Relaxed surfaces of LaNi2As2 (P4/nmm)

Miller indices refer to the conventional cell with roughly a = 4.2 Å, c = 9.4 Å. A slab's termination, or an adsorbate's site, needn't be the most stable one. Unless it was free, the lattice is the bulk crystal's, which may come from another functional.

A (100) slab (8 As, 4 La and 8 Ni atoms), relaxed in r2SCAN:
20
Lattice="4.2495 0 0 0 9.4282 0 0 0 22.0143" pbc="T T F"
As 1.062 4.664 7.542
As 3.187 8.244 7.793
La 3.187 2.349 7.931
Ni 3.187 5.745 7.887
Ni 1.062 9.267 8.248
Ni 3.187 0.037 9.845
Ni 1.062 3.682 9.845
As 3.187 4.694 9.946
La 1.062 6.999 9.86
As 1.062 1.261 10.071
As 3.187 8.167 11.943
As 1.062 4.734 12.068
La 3.187 2.429 12.155
Ni 3.187 5.746 12.169
Ni 1.062 9.391 12.169
Ni 3.187 0.161 13.766
Ni 1.062 3.683 14.127
La 1.062 7.08 14.083
As 1.062 1.185 14.222
As 3.187 4.764 14.472

A (100) slab with C added as an adsorbate (16 As, 1 C, 8 La and 16 Ni atoms), relaxed in r2SCAN with the first 20 atoms held:
41
Lattice="8.4991 0 0 0 9.4282 0 0 0 22.0143" pbc="T T F"
As 1.062 4.664 6.292
As 5.312 4.664 6.292
As 3.187 8.244 6.543
As 7.437 8.244 6.543
Ni 3.187 5.745 6.637
Ni 7.437 5.745 6.637
La 3.187 2.349 6.681
La 7.437 2.349 6.681
Ni 1.062 9.267 6.998
Ni 5.312 9.267 6.998
Ni 3.187 0.037 8.595
Ni 7.437 0.037 8.595
Ni 1.062 3.682 8.595
Ni 5.312 3.682 8.595
La 1.062 6.999 8.61
La 5.312 6.999 8.61
As 3.187 4.694 8.696
As 7.437 4.694 8.696
As 1.062 1.261 8.821
As 5.312 1.261 8.821
As 3.127 8.131 10.636
As 7.448 8.161 10.736
As 1.073 4.704 10.836
As 5.315 4.738 10.819
Ni 1.076 9.417 10.846
Ni 5.248 9.37 10.808
La 7.449 2.454 10.925
Ni 3.175 5.736 10.914
Ni 7.459 5.729 10.911
La 3.239 2.425 11.002
Ni 3.205 0.052 12.51
Ni 7.065 0.224 12.584
C 5.066 0.303 12.671
La 1.05 7.143 12.847
La 5.306 7.063 12.827
As 0.992 1.122 12.936
Ni 1.077 3.656 12.912
Ni 5.341 3.947 13.001
As 3.149 4.829 13.243
As 7.518 4.852 13.242
As 5.667 1.787 13.661

A (100) slab with C added as an adsorbate (16 As, 1 C, 8 La and 16 Ni atoms), relaxed in r2SCAN with the first 20 atoms held:
41
Lattice="8.4991 0 0 0 9.4282 0 0 0 22.0143" pbc="T T F"
As 1.062 4.664 6.292
As 5.312 4.664 6.292
As 3.187 8.244 6.543
As 7.437 8.244 6.543
Ni 3.187 5.745 6.637
Ni 7.437 5.745 6.637
La 3.187 2.349 6.681
La 7.437 2.349 6.681
Ni 1.062 9.267 6.998
Ni 5.312 9.267 6.998
Ni 3.187 0.037 8.595
Ni 7.437 0.037 8.595
Ni 1.062 3.682 8.595
Ni 5.312 3.682 8.595
La 1.062 6.999 8.61
La 5.312 6.999 8.61
As 3.187 4.694 8.696
As 7.437 4.694 8.696
As 1.062 1.261 8.821
As 5.312 1.261 8.821
As 7.393 8.13 10.614
As 3.129 8.136 10.723
La 3.195 2.467 10.842
As 1.057 4.729 10.826
As 5.318 4.71 10.813
Ni 5.213 9.408 10.842
Ni 3.192 5.722 10.908
Ni 7.429 5.724 10.909
La 7.468 2.394 10.959
Ni 0.952 0.012 11.264
Ni 3.223 0.21 12.483
Ni 7.104 9.385 12.524
La 5.293 7.045 12.839
As 5.239 1.262 12.926
Ni 5.306 3.676 12.892
Ni 1.09 3.801 12.943
La 1.011 7.018 12.915
C 0.278 0.056 13.112
As 7.409 4.741 13.229
As 3.225 4.79 13.248
As 1.452 1.509 13.269

A (100) slab with C added as an adsorbate (16 As, 1 C, 8 La and 16 Ni atoms), relaxed in r2SCAN with the first 20 atoms held:
41
Lattice="8.4991 0 0 0 9.4282 0 0 0 22.0143" pbc="T T F"
As 1.062 4.664 6.292
As 5.312 4.664 6.292
As 3.187 8.244 6.543
As 7.437 8.244 6.543
Ni 3.187 5.745 6.637
Ni 7.437 5.745 6.637
La 3.187 2.349 6.681
La 7.437 2.349 6.681
Ni 1.062 9.267 6.998
Ni 5.312 9.267 6.998
Ni 3.187 0.037 8.595
Ni 7.437 0.037 8.595
Ni 1.062 3.682 8.595
Ni 5.312 3.682 8.595
La 1.062 6.999 8.61
La 5.312 6.999 8.61
As 3.187 4.694 8.696
As 7.437 4.694 8.696
As 1.062 1.261 8.821
As 5.312 1.261 8.821
As 7.368 8.148 10.676
La 3.194 2.476 10.815
As 1.029 4.704 10.772
As 5.308 4.732 10.812
As 3.097 8.154 10.784
Ni 3.159 5.713 10.925
Ni 7.428 5.723 10.913
Ni 5.149 9.395 10.867
La 7.405 2.368 10.986
Ni 0.84 0.176 11.135
C 1.402 1.643 12.405
Ni 2.883 0.286 12.543
Ni 7.054 0.007 12.559
Ni 1.105 3.522 12.778
La 1.033 6.902 12.848
La 5.264 7.032 12.847
As 5.074 1.198 12.949
Ni 5.288 3.678 12.88
As 3.181 4.719 13.235
As 7.434 4.686 13.204
As 0.549 0.434 13.612

A (100) slab (16 As, 8 La and 16 Ni atoms), relaxed in r2SCAN with the first 20 atoms held:
40
Lattice="8.4991 0 0 0 9.4282 0 0 0 22.0143" pbc="T T F"
As 1.062 4.664 6.292
As 5.312 4.664 6.292
As 3.187 8.244 6.543
As 7.437 8.244 6.543
Ni 3.187 5.745 6.637
Ni 7.437 5.745 6.637
La 3.187 2.349 6.681
La 7.437 2.349 6.681
Ni 1.062 9.267 6.998
Ni 5.312 9.267 6.998
Ni 3.187 0.037 8.595
Ni 7.437 0.037 8.595
Ni 1.062 3.682 8.595
Ni 5.312 3.682 8.595
La 1.062 6.999 8.61
La 5.312 6.999 8.61
As 3.187 4.694 8.696
As 7.437 4.694 8.696
As 1.062 1.261 8.821
As 5.312 1.261 8.821
As 3.189 8.171 10.69
As 7.438 8.171 10.69
As 1.063 4.729 10.824
As 5.312 4.728 10.824
La 3.188 2.42 10.908
La 7.438 2.42 10.908
Ni 3.187 5.739 10.916
Ni 7.437 5.738 10.916
Ni 1.064 9.389 10.92
Ni 5.314 9.388 10.921
Ni 3.189 0.154 12.525
Ni 7.439 0.154 12.525
La 1.063 7.08 12.836
La 5.313 7.078 12.835
Ni 1.065 3.679 12.879
Ni 5.314 3.678 12.879
As 1.064 1.17 12.979
As 5.314 1.169 12.978
As 3.189 4.759 13.224
As 7.438 4.759 13.223

A (100) slab with O added as an adsorbate (16 As, 8 La, 16 Ni and 1 O atoms), relaxed in r2SCAN with the first 20 atoms held:
41
Lattice="8.4991 0 0 0 9.4282 0 0 0 22.0143" pbc="T T F"
As 1.062 4.664 6.292
As 5.312 4.664 6.292
As 3.187 8.244 6.543
As 7.437 8.244 6.543
Ni 3.187 5.745 6.637
Ni 7.437 5.745 6.637
La 3.187 2.349 6.681
La 7.437 2.349 6.681
Ni 1.062 9.267 6.998
Ni 5.312 9.267 6.998
Ni 3.187 0.037 8.595
Ni 7.437 0.037 8.595
Ni 1.062 3.682 8.595
Ni 5.312 3.682 8.595
La 1.062 6.999 8.61
La 5.312 6.999 8.61
As 3.187 4.694 8.696
As 7.437 4.694 8.696
As 1.062 1.261 8.821
As 5.312 1.261 8.821
As 7.436 8.212 10.648
As 3.187 8.162 10.715
As 1.067 4.77 10.827
As 5.308 4.77 10.826
La 3.187 2.424 10.865
La 7.437 2.365 10.877
Ni 3.187 5.75 10.921
Ni 7.437 5.752 10.917
Ni 1.066 9.386 10.919
Ni 5.307 9.385 10.92
Ni 3.187 0.186 12.496
Ni 7.436 0.075 12.645
Ni 1.087 3.639 12.838
Ni 5.286 3.639 12.837
As 1.066 1.216 12.921
As 5.308 1.216 12.921
As 7.436 4.567 13.135
La 0.837 7.139 13.064
La 5.538 7.139 13.064
As 3.187 4.729 13.188
O 7.437 7.88 13.864
